Relaxed surfaces of AsLi4N3 (Ibca)

Miller indices refer to the conventional cell with roughly a = 4.7 Å, b = 9.5 Å, c = 13.8 Å. A slab's termination, or an adsorbate's site, needn't be the most stable one. Unless it was free, the lattice is the bulk crystal's, which may come from another functional.

A (010) slab (12 As, 48 Li and 36 N atoms), relaxed in r2SCAN:
96
Lattice="4.7222 0 0 0 13.4398 0 0 0 28.3462" pbc="T T F"
Li 0.692 3.592 7.368
Li 4.03 10.312 7.368
Li 2.731 5.84 7.543
Li 1.991 12.559 7.543
Li 4.5 1.176 7.639
Li 0.222 7.896 7.639
N 1.368 2.045 8.216
N 3.99 4.601 8.195
N 3.354 8.765 8.216
N 0.733 11.32 8.195
N 1.317 6.661 8.537
N 3.405 13.381 8.537
Li 2.396 3.679 9.302
Li 2.326 10.398 9.302
As 2.237 1.092 9.431
As 0.075 5.591 9.424
As 2.485 7.812 9.431
As 4.647 12.311 9.424
Li 4.677 2.992 9.511
Li 0.045 9.711 9.511
N 3.632 6.701 10.406
N 1.09 13.421 10.406
N 3.083 2.13 10.596
N 0.808 4.536 10.636
N 1.639 8.85 10.596
N 3.915 11.256 10.636
Li 4.537 1.109 11.449
Li 2.322 5.517 11.385
Li 0.185 7.829 11.449
Li 2.4 12.237 11.385
Li 1.801 3.325 11.772
Li 4.153 3.341 11.819
Li 2.921 10.045 11.772
Li 0.569 10.061 11.819
Li 2.205 1.099 12.156
Li 4.651 5.562 12.166
Li 2.517 7.819 12.156
Li 0.071 12.282 12.166
N 0.762 2.129 12.95
N 3.157 4.576 12.969
N 3.96 8.849 12.95
N 1.565 11.296 12.969
N 3.533 0.002 13.226
N 1.189 6.722 13.226
As 0 1.107 14.173
Li 2.361 2.988 14.173
Li 0 3.713 14.173
As 2.361 5.597 14.173
As 0 7.827 14.173
Li 2.361 9.708 14.173
Li 0 10.433 14.173
As 2.361 12.317 14.173
N 1.189 0.002 15.121
N 3.533 6.722 15.121
N 3.96 2.129 15.396
N 1.565 4.576 15.377
N 0.762 8.849 15.396
N 3.157 11.296 15.377
Li 2.517 1.099 16.19
Li 0.071 5.562 16.181
Li 2.205 7.819 16.19
Li 4.651 12.282 16.181
Li 0.569 3.341 16.527
Li 4.153 10.061 16.527
Li 2.921 3.325 16.574
Li 1.801 10.045 16.574
Li 0.185 1.109 16.897
Li 4.537 7.829 16.897
Li 2.4 5.517 16.962
Li 2.322 12.237 16.962
N 3.915 4.536 17.711
N 0.808 11.256 17.711
N 1.639 2.13 17.751
N 3.083 8.85 17.751
N 1.09 6.701 17.94
N 3.632 13.421 17.94
Li 0.045 2.992 18.835
Li 4.677 9.711 18.835
As 2.485 1.092 18.915
As 4.647 5.591 18.922
As 2.237 7.812 18.915
As 0.075 12.311 18.922
Li 2.326 3.679 19.044
Li 2.396 10.398 19.044
N 3.405 6.661 19.809
N 1.317 13.381 19.809
N 3.354 2.045 20.13
N 1.368 8.765 20.13
N 0.733 4.601 20.151
N 3.99 11.32 20.151
Li 0.222 1.176 20.707
Li 4.5 7.896 20.707
Li 1.991 5.84 20.803
Li 2.731 12.559 20.803
Li 4.03 3.592 20.978
Li 0.692 10.312 20.978

A (010) slab (12 As, 48 Li and 36 N atoms), relaxed in r2SCAN with the first 40 atoms held:
96
Lattice="4.7222 0 0 0 13.4398 0 0 0 27.968" pbc="T T F"
Li 2.453 1.142 11.414
Li 0.092 5.578 11.414
Li 2.269 7.862 11.414
Li 4.63 12.298 11.414
Li 0.557 3.36 11.792
Li 2.919 3.36 11.792
Li 1.804 10.08 11.792
Li 4.165 10.08 11.792
Li 0.092 1.142 12.17
Li 2.453 5.578 12.17
Li 4.63 7.862 12.17
Li 2.269 12.298 12.17
N 1.577 2.135 12.96
N 3.938 4.584 12.96
N 3.145 8.855 12.96
N 0.784 11.304 12.96
N 3.542 0 13.228
N 1.181 6.72 13.228
As 2.361 1.115 14.173
Li 0 3.001 14.173
Li 2.361 3.719 14.173
As 0 5.605 14.173
As 2.361 7.835 14.173
Li 0 9.721 14.173
Li 2.361 10.439 14.173
As 0 12.325 14.173
N 1.181 0 15.118
N 3.542 6.72 15.118
N 3.145 2.135 15.387
N 0.784 4.584 15.387
N 1.577 8.855 15.387
N 3.938 11.304 15.387
Li 4.63 1.142 16.176
Li 2.269 5.578 16.176
Li 0.092 7.862 16.176
Li 2.453 12.298 16.176
Li 1.804 3.36 16.554
Li 4.165 3.36 16.554
Li 0.557 10.08 16.554
Li 2.919 10.08 16.554
Li 4.096 3.039 7.249
Li 1.734 3.681 7.249
Li 0.627 9.759 7.249
Li 2.988 10.401 7.249
Li 2.2 0.933 7.376
Li 4.561 5.787 7.376
Li 2.522 7.653 7.376
Li 0.161 12.507 7.376
N 0.869 2.143 8.145
N 3.23 4.576 8.145
N 3.853 8.863 8.145
N 1.492 11.296 8.145
N 3.542 0 8.427
N 1.181 6.72 8.427
As 0.014 1.119 9.363
As 2.375 5.601 9.363
As 4.709 7.838 9.363
As 2.348 12.321 9.363
Li 2.374 2.952 9.462
Li 0.013 3.768 9.462
Li 2.348 9.672 9.462
Li 4.709 10.488 9.462
N 1.181 0 10.293
N 3.542 6.72 10.293
N 3.948 2.148 10.557
N 1.586 4.571 10.557
N 0.775 8.868 10.557
N 3.136 11.291 10.557
Li 2.285 1.206 16.989
Li 4.646 5.514 16.989
Li 2.437 7.926 16.989
Li 0.076 12.234 16.989
N 0.757 2.158 17.691
N 3.118 4.562 17.691
N 3.965 8.878 17.691
N 1.604 11.282 17.691
N 3.542 0 17.839
N 1.181 6.72 17.839
As 4.685 1.08 18.868
As 2.324 5.64 18.868
As 0.037 7.8 18.868
As 2.398 12.36 18.868
Li 2.271 3.079 19.059
Li 4.632 3.641 19.059
Li 2.451 9.799 19.059
Li 0.09 10.361 19.059
N 1.181 0 19.766
N 3.542 6.72 19.766
N 3.788 2.019 20.034
N 1.427 4.7 20.034
N 0.934 8.739 20.034
N 3.296 11.42 20.034
Li 2.304 1.187 20.828
Li 4.665 5.533 20.828
Li 2.418 7.907 20.828
Li 0.057 12.253 20.828

A (112) slab (12 As, 48 Li and 36 N atoms), relaxed in r2SCAN:
96
Lattice="8.5679 0 0 -3.9922 9.8524 0 0 0 24.0906" pbc="T T F"
Li 0.826 0.584 6.402
N 2.664 0.916 7.137
Li 3.471 2.812 7.097
N -0.461 1.665 7.165
Li 5.916 4.743 7.165
Li 4.825 1.032 7.28
Li 1.253 2.469 7.427
Li 2.892 5.727 7.524
Li -0.529 6.728 7.56
N 5.342 2.953 7.654
As 7.071 2.696 8.1
N 2.24 3.955 8.144
N -0.795 4.594 8.056
Li 1.926 8.417 8.062
N 4.806 6.006 8.337
N 1.265 6.633 8.382
As 5.101 7.685 8.571
As 2.86 0.135 8.677
As 0.881 4.917 8.736
N -1.733 8.108 8.694
Li 4.17 4.157 8.843
Li -0.063 0.766 8.928
N 3.795 8.695 9
N 0.579 9.764 9.133
Li -1.952 5.541 9.284
Li 5.027 2.038 9.523
Li 0.331 7.798 9.617
Li 2.815 6.879 9.699
Li 6.455 0.121 9.798
N 7.054 2.094 9.811
Li 2.472 2.905 9.811
N 1.796 1.011 9.94
Li 0.199 2.613 10.579
N 0.838 4.568 10.603
N 4.072 3.529 10.778
Li 4.738 5.496 10.817
Li -1.674 7.685 10.845
Li 6.209 3.552 10.966
Li 4.176 8.553 11.042
Li 0.608 9.709 11.148
N -1.946 5.715 11.197
Li 2.653 4.855 11.399
Li 7.09 1.398 11.613
N 0.396 7.377 11.644
As -0.248 5.594 11.712
N 3.386 6.664 11.657
As 1.785 0.657 11.754
N 2.486 9.401 11.927
N -2.574 8.823 12.164
As 2.119 7.715 12.336
N 3.508 0.995 12.446
N 0.518 1.708 12.433
As 4.152 2.778 12.379
Li 5.382 6.974 12.477
Li 1.251 3.517 12.692
N 5.85 2.657 12.893
Li -0.696 8.515 12.942
Li 4.303 9.671 13.048
Li 6.263 4.819 13.124
Li 5.578 0.686 13.245
Li -0.834 2.876 13.274
N -0.168 4.843 13.313
N 3.066 3.804 13.487
Li 3.705 5.759 13.512
N 2.108 7.361 14.151
Li 1.432 5.467 14.28
N 5.418 6.278 14.279
Li -2.551 8.251 14.292
Li 1.089 1.493 14.391
Li 3.573 0.574 14.474
Li -1.123 6.334 14.568
Li 5.856 2.831 14.806
N -0.667 8.46 14.958
N 4.685 9.53 15.091
Li -0.266 4.215 15.247
Li 3.967 7.606 15.163
N 5.637 0.263 15.396
As 3.023 3.455 15.354
As 1.044 8.237 15.414
As 7.371 0.687 15.519
N 2.639 1.739 15.709
N -0.902 2.366 15.753
N 1.664 4.417 15.946
N 4.699 3.778 16.034
As 5.401 5.676 15.991
Li -2.014 9.808 16.029
N -1.438 5.419 16.437
Li 4.433 1.644 16.531
Li 1.012 2.644 16.566
Li 2.651 5.903 16.664
Li -0.921 7.34 16.811
Li 6.556 3.628 16.926
N 4.365 6.707 16.925
Li 0.433 5.56 16.994
N 1.24 7.456 16.954
Li 3.078 7.788 17.688

A (103) slab (16 As, 64 Li and 48 N atoms), relaxed in r2SCAN with the first 48 atoms held:
128
Lattice="9.5241 0 0 -4.7621 9.7637 0 0 0 26.9425" pbc="T T F"
N 3.595 1.326 11.636
Li 0 9.274 11.601
Li 7.143 0.161 11.724
N -1.168 7.691 11.787
Li 4.384 3.087 11.937
Li 0.378 6.372 11.905
As 7.143 3.172 11.98
N -1.436 4.796 11.984
N 3.326 4.796 11.984
As -2.381 6.42 11.988
Li 4.384 6.505 12.032
Li 0.378 3.22 12.063
N 8.357 1.901 12.181
Li -2.381 9.431 12.245
N 3.595 8.266 12.333
Li 0 0.319 12.368
Li 4.762 1.223 13.226
Li 2.381 1.874 13.349
N 5.93 3.039 13.261
N 1.168 9.404 13.412
Li -0.378 8.085 13.53
Li 5.14 4.8 13.562
As 2.381 4.885 13.605
N 1.436 6.509 13.609
N 6.198 6.509 13.609
As 2.381 8.133 13.613
Li -0.378 4.933 13.689
Li 5.14 8.218 13.657
N 1.168 3.614 13.806
Li 7.143 1.38 13.87
N 1.168 0.215 13.958
Li 0 2.031 13.993
Li 4.762 2.936 14.851
N 3.595 4.752 14.886
N 3.595 1.353 15.037
Li 7.143 3.587 14.974
Li 5.14 0.034 15.155
As 2.381 0.082 15.238
Li 4.384 6.513 15.187
As -2.381 6.598 15.23
N -1.436 8.222 15.234
N 3.326 8.222 15.234
Li 9.146 0.167 15.282
Li 0.378 6.646 15.314
N -1.168 5.327 15.431
Li 2.381 3.093 15.495
N 8.357 1.928 15.583
Li 0 3.744 15.618
Li 0.363 8.15 6.738
Li 5.214 1.336 6.777
Li 7.455 1.388 6.802
As -2.158 7.518 6.883
Li 6.509 4.708 6.961
Li 4.372 7.784 7.035
As 2.651 1.139 7.104
N 1.134 1.87 7.064
N 1.521 9.533 7.133
N 5.949 6.636 7.331
N 6.044 2.889 7.393
Li -0.102 2.767 8.142
N -0.976 7.55 8.215
Li 2.226 3.267 8.364
Li -0.106 5.732 8.382
Li 4.53 3.233 8.503
N -1.293 4.296 8.602
Li -0.184 9.454 8.584
Li 0.219 0.164 8.656
Li 2.53 6.495 8.678
As 2.355 9.479 8.702
N 3.422 1.445 8.783
N 8.095 1.37 8.791
As 7.096 2.958 8.797
N 3.636 8.221 8.819
Li -2.374 5.975 9.045
Li 4.807 6.534 8.98
N 3.537 4.79 9.078
Li 0.054 7.565 9.941
N 1.163 5.975 10.14
Li -2.415 8.218 10.082
N 1.215 9.332 10.072
Li 5.094 1.378 10.225
N 1.419 3.086 10.297
Li -0.349 4.561 10.273
N 1.192 0.182 10.45
As 2.392 1.465 10.367
Li -0.325 1.599 10.423
N 6.154 3.076 10.398
As 2.374 4.709 10.401
Li 5.102 4.775 10.405
Li 4.763 8.369 10.598
N 5.932 6.545 10.698
Li 2.381 7.759 10.673
Li 4.692 4.582 16.536
N 5.939 6.509 16.53
Li 2.442 5.241 16.581
N 5.934 3.087 16.72
Li 4.963 8.211 16.678
N 1.444 0.07 16.834
Li 4.369 1.779 16.765
As 7.215 1.856 16.939
As 2.365 8.299 16.881
N 6.182 0.132 16.999
Li 0.296 2.054 17.049
Li 7.003 4.776 16.996
Li -0.205 8.544 16.95
N 1.281 3.713 17.082
Li 0.175 5.324 17.234
N 1.166 7.019 17.162
Li -2.431 8.003 17.359
Li 9.402 0.222 18.116
Li 4.75 6.326 18.069
N 3.617 8.211 18.188
N 3.63 4.839 18.259
N 8.108 1.759 18.444
N 3.383 1.917 18.455
Li 4.87 3.326 18.527
As 2.389 0.4 18.619
As 2.28 3.611 18.6
Li 2.574 6.453 18.643
N -1.187 8.832 18.607
Li 4.841 0.529 18.682
Li 7.335 0.087 18.856
Li -0.108 7.391 18.875
N -1.028 5.308 19.205
N 1.025 0.376 19.664
Li 0.022 2.033 19.694
N -1.795 4.698 19.716
Li 4.837 8.539 19.797

A (001) slab (8 As, 32 Li and 24 N atoms), relaxed in r2SCAN:
64
Lattice="4.7222 0 0 0 9.5241 0 0 0 27.4998" pbc="T T F"
Li 0.574 4.629 7.281
Li 1.787 9.391 7.281
Li 2.596 2.314 8.119
Li 4.487 7.076 8.119
N 0.993 1.215 8.345
N 4.009 3.64 8.327
N 1.368 5.977 8.345
N 3.074 8.403 8.327
Li 2.546 4.584 9.121
Li 4.537 9.346 9.121
As 0.128 2.426 9.267
As 2.233 7.188 9.267
Li 2.231 0.282 9.463
Li 0.13 5.044 9.463
N 3.608 1.467 10.349
N 3.475 6.229 10.349
N 1.287 3.385 10.392
N 1.074 8.147 10.392
Li 0.093 0.342 11.477
As 2.428 2.385 11.49
Li 2.268 5.105 11.477
As 4.655 7.147 11.49
Li 4.697 4.307 11.618
Li 2.386 9.069 11.618
N 1.598 1.17 12.488
N 0.763 5.932 12.488
N 3.186 3.579 12.553
N 3.897 8.341 12.553
Li 0.027 2.369 13.411
Li 2.335 7.131 13.411
Li 0.559 0.004 13.722
Li 1.802 4.766 13.722
Li 2.92 0.004 13.778
Li 4.163 4.766 13.778
Li 2.388 2.369 14.089
Li 4.696 7.131 14.089
N 0.825 3.579 14.946
N 1.536 8.341 14.946
N 3.959 1.17 15.012
N 3.124 5.932 15.012
Li 2.336 4.307 15.881
Li 0.025 9.069 15.881
Li 2.454 0.342 16.022
As 0.067 2.385 16.01
Li 4.63 5.105 16.022
As 2.294 7.147 16.01
N 3.648 3.385 17.107
N 3.435 8.147 17.107
N 1.247 1.467 17.151
N 1.114 6.229 17.151
Li 4.592 0.282 18.037
Li 2.491 5.044 18.037
As 2.489 2.426 18.233
As 4.594 7.188 18.233
Li 0.185 4.584 18.379
Li 2.176 9.346 18.379
N 3.354 1.215 19.154
N 1.648 3.64 19.173
N 3.73 5.977 19.154
N 0.713 8.403 19.173
Li 0.235 2.314 19.381
Li 2.126 7.076 19.381
Li 2.935 4.629 20.219
Li 4.148 9.391 20.219

A (123) slab (16 As, 64 Li and 48 N atoms), relaxed in r2SCAN:
128
Lattice="8.5679 0 0 -2.6909 13.1402 0 0 0 24.0893" pbc="T T F"
Li 3.117 12.18 6.991
Li 0.748 10.343 7.052
As 2.811 0.699 7.207
Li -1.386 8.344 7.205
Li 4.173 9.37 7.254
Li -0.113 1.455 7.385
Li 4.984 2.74 7.523
Li 2.293 3.872 7.661
Li 4.84 6.367 7.721
As -2.203 11.561 7.685
N 5.074 12.686 7.739
N 4.481 0.597 7.801
N 2.541 10.48 7.842
N -0.474 11.959 7.781
N 6.962 2.766 7.857
N 6.051 9.886 7.974
N 0.889 5.376 8.1
Li 2.642 6.124 8.115
N 0.496 8.42 8.115
N 1.742 1.925 8.177
N 6.686 6.73 8.176
Li 6.384 0.936 8.296
Li 0.067 3.644 8.337
N 4.038 4.549 8.268
Li 6.266 4.615 8.303
N 3.541 7.819 8.351
As -0.17 6.669 8.686
As 2.193 8.923 8.668
Li 1.615 11.956 8.74
Li 5.47 8.235 8.978
Li -0.66 9.754 8.992
Li 4.117 11.108 8.997
Li 4.592 1.174 9.682
Li 7.077 2.691 9.794
Li -0.405 12.19 9.898
Li 5.464 13.127 9.861
As 1.745 2.048 10.035
As 4.138 4.255 10.008
Li 1.285 5.007 10.107
Li 6.309 6.319 10.227
Li 3.78 7.305 10.259
N 0.469 3.206 10.446
N 6.451 0.982 10.506
N -0.181 6.516 10.479
Li 6.033 10.076 10.485
N 3.465 2.573 10.571
N 5.826 4.254 10.562
N 2.134 9.104 10.553
N -0.651 10.383 10.812
N 1.694 12.082 10.779
N 1.405 0.509 10.853
N 3.093 5.551 10.899
Li -0.823 4.565 11.033
N 5.378 8.175 11.004
N 4.685 11.424 10.953
Li 1.522 7.242 11.105
Li -1.059 8.253 11.176
Li 3.95 9.616 11.213
As 1.047 10.408 11.338
As 3.41 12.608 11.347
Li 5.637 2.453 11.511
Li 3.289 0.421 11.636
Li -0.3 1.591 11.622
Li -1.898 11.969 11.669
Li -0.164 6.334 12.421
Li 0.93 3.571 12.468
Li 5.908 4.742 12.454
Li 3.561 2.709 12.578
As 3.096 5.695 12.742
As 5.459 7.895 12.751
Li 2.556 8.687 12.877
Li -1.003 10.05 12.914
Li 4.984 11.06 12.984
Li 1.453 0.598 13.056
N 1.821 6.879 13.136
N 1.128 10.128 13.085
N -0.775 4.654 13.236
N 3.414 12.751 13.19
N 4.813 6.221 13.311
N -1.41 7.92 13.277
N 3.371 0.909 13.528
N 5.732 2.59 13.518
N 4.372 9.199 13.536
N 0.16 1.957 13.643
N 2.747 4.181 13.584
Li 0.473 8.227 13.605
N -1.88 11.787 13.61
Li 2.727 10.997 13.83
Li 0.198 11.984 13.862
Li 7.912 0.156 13.983
As 5.059 0.908 14.081
As 7.453 3.114 14.054
Li 1.043 5.176 14.229
Li 6.912 6.112 14.191
Li 2.12 2.471 14.295
Li 4.606 3.989 14.407
Li 2.39 7.195 15.093
Li -1.401 8.549 15.097
Li 1.036 10.068 15.111
Li 4.892 6.347 15.35
As 4.314 9.379 15.421
As -1.891 11.634 15.404
N 2.965 10.483 15.738
Li 2.931 0.548 15.786
N 5.16 0.613 15.821
Li 0.563 1.519 15.752
Li 2.814 4.227 15.794
N 7.456 3.238 15.913
N -0.179 11.573 15.914
N 6.01 9.883 15.974
Li 3.865 12.179 15.974
N 5.617 12.926 15.99
N 0.455 8.417 16.115
N 2.236 2.396 16.232
N 3.965 7.823 16.248
N 4.717 4.565 16.288
N 6.981 6.344 16.309
Li 6.905 1.29 16.428
N 1.432 5.616 16.351
As 0.142 6.742 16.404
Li 1.666 11.936 16.368
Li 4.214 2.422 16.566
Li 0.743 3.707 16.704
Li 2.334 8.933 16.835
As 6.387 4.464 16.883
Li -0.675 9.958 16.885
Li 5.759 7.959 17.037
Li 3.389 6.123 17.099

A (100) slab (20 As, 80 Li and 60 N atoms), relaxed in r2SCAN with the first 60 atoms held:
160
Lattice="9.5241 0 0 0 13.4398 0 0 0 25.7735" pbc="T T F"
N 8.357 2.135 10.968
N 1.168 4.584 10.968
N 5.93 8.855 10.968
N 3.595 11.304 10.968
Li 4.762 3.36 11.195
Li 0 10.08 11.195
Li 4.384 1.142 11.66
Li 5.14 5.578 11.66
Li 0.378 7.862 11.66
Li 9.146 12.298 11.66
Li 0.378 1.142 11.844
As 7.143 1.115 11.752
Li 2.381 3.001 11.752
Li 7.143 3.719 11.752
As 2.381 5.605 11.752
Li 9.146 5.578 11.844
As 7.143 7.835 11.752
Li 4.384 7.862 11.844
Li 2.381 9.721 11.752
Li 7.143 10.439 11.752
As 2.381 12.325 11.752
Li 5.14 12.298 11.844
Li 0 3.36 12.31
Li 4.762 10.08 12.31
N 5.93 2.135 12.536
N 3.595 4.584 12.536
N 8.357 8.855 12.536
N 1.168 11.304 12.536
N 3.326 0 12.933
N 8.088 0 12.933
N 1.436 6.72 12.933
N 6.198 6.72 12.933
N 1.168 2.135 13.329
N 8.357 4.584 13.329
N 3.595 8.855 13.329
N 5.93 11.304 13.329
Li 4.762 3.36 13.556
Li 0 10.08 13.556
Li 5.14 1.142 14.021
Li 4.384 5.578 14.021
Li 9.146 7.862 14.021
Li 0.378 12.298 14.021
As 2.381 1.115 14.113
Li 7.143 3.001 14.113
Li 2.381 3.719 14.113
As 7.143 5.605 14.113
As 2.381 7.835 14.113
Li 7.143 9.721 14.113
Li 2.381 10.439 14.113
As 7.143 12.325 14.113
Li 9.146 1.142 14.205
Li 0.378 5.578 14.205
Li 5.14 7.862 14.205
Li 4.384 12.298 14.205
Li 0 3.36 14.671
Li 4.762 10.08 14.671
N 3.595 2.135 14.898
N 5.93 4.584 14.898
N 1.168 8.855 14.898
N 8.357 11.304 14.898
As 7.208 1.108 7.03
As 2.316 5.612 7.03
As 7.078 7.828 7.03
As 2.446 12.332 7.03
Li 0.269 0.584 7.259
Li 2.683 2.673 7.253
Li 6.841 4.047 7.253
Li 9.255 6.136 7.259
Li 4.493 7.304 7.259
Li 2.079 9.392 7.253
Li 7.445 10.767 7.253
Li 5.032 12.856 7.259
Li 0 3.36 7.615
Li 4.762 10.08 7.615
N 6.195 2.261 7.915
N 3.329 4.459 7.915
N 8.091 8.981 7.915
N 1.433 11.178 7.915
N 3.381 0.093 8.258
N 6.143 6.627 8.258
N 1.381 6.813 8.258
N 8.143 13.347 8.258
N 1.12 2.032 8.524
N 8.404 4.688 8.524
N 3.642 8.752 8.524
N 5.882 11.408 8.524
Li 4.762 3.36 8.672
Li 0 10.08 8.672
Li 5.099 1.181 9.205
Li 4.425 5.539 9.205
Li 9.187 7.9 9.205
Li 0.337 12.259 9.205
As 2.373 1.094 9.412
As 7.151 5.626 9.412
As 2.389 7.814 9.412
As 7.135 12.346 9.412
Li 9.12 1.121 9.493
Li 7.175 3.003 9.459
Li 2.349 3.717 9.459
Li 0.404 5.599 9.493
Li 5.166 7.841 9.493
Li 7.111 9.723 9.459
Li 2.413 10.437 9.459
Li 4.358 12.319 9.493
Li 0 3.36 9.949
Li 4.762 10.08 9.949
N 3.532 2.167 10.209
N 5.992 4.552 10.209
N 1.23 8.887 10.209
N 8.295 11.272 10.209
N 6.174 0.022 10.58
N 3.35 6.698 10.58
N 8.112 6.742 10.58
N 1.412 13.418 10.58
N 1.431 0.032 15.299
N 8.093 6.688 15.299
N 3.331 6.752 15.299
N 6.193 13.408 15.299
N 8.309 2.209 15.813
N 1.215 4.51 15.813
N 5.977 8.929 15.813
N 3.547 11.23 15.813
Li 4.762 3.36 15.885
Li 0 10.08 15.885
Li 4.554 1.03 16.116
Li 4.97 5.69 16.116
Li 0.208 7.75 16.116
Li 9.316 12.41 16.116
Li 0.443 1.283 16.454
Li 2.569 3.168 16.535
Li 6.955 3.552 16.535
Li 9.081 5.437 16.454
Li 4.319 8.002 16.454
Li 2.193 9.888 16.535
Li 7.331 10.272 16.535
Li 5.205 12.157 16.454
As 7.215 1.006 16.67
As 2.309 5.714 16.67
As 7.071 7.725 16.67
As 2.453 12.434 16.67
N 5.744 1.923 17.338
Li 0 3.36 17.263
N 3.78 4.797 17.338
N 8.542 8.643 17.338
Li 4.762 10.08 17.263
N 0.982 11.517 17.338
N 1.455 2.053 18.061
N 8.069 4.667 18.061
N 3.307 8.773 18.061
N 6.217 11.387 18.061
Li 4.762 3.36 18.193
Li 0 10.08 18.193
Li 4.34 0.88 18.437
N 2.55 1.798 18.386
N 6.974 4.922 18.386
Li 5.184 5.84 18.437
Li 0.422 7.6 18.437
N 2.212 8.517 18.386
N 7.312 11.642 18.386
Li 9.102 12.56 18.437
